Relaxed structures from a DFT study of gaseous MoO2FCl; name: chlorofluorodioxomolybdenum

They can include metastable forms and fragments. An ion may have rearranged or come apart. Learned potentials proposed many of the starting structures.

The cation of MoO2FCl (1 Cl, 1 F, 1 Mo and 2 O atoms, charge +1, doublet), relaxed in ωB97X-D3(BJ):
5
pbc="F F F"
Mo 0.013 -0.007 0.075
O 1.384 -0.933 -0.62
O 0.685 1.485 0.142
F -0.434 -0.563 1.711
Cl -1.647 0.018 -1.308

The anion of MoO2FCl (1 Cl, 1 F, 1 Mo and 2 O atoms, charge -1, doublet), relaxed in ωB97X-D3(BJ):
5
pbc="F F F"
Mo -0.167 -0.176 0.051
O 0.08 -1.786 -0.45
O -1.739 0.232 0.564
F 1.151 0.355 1.361
Cl 0.675 1.376 -1.526
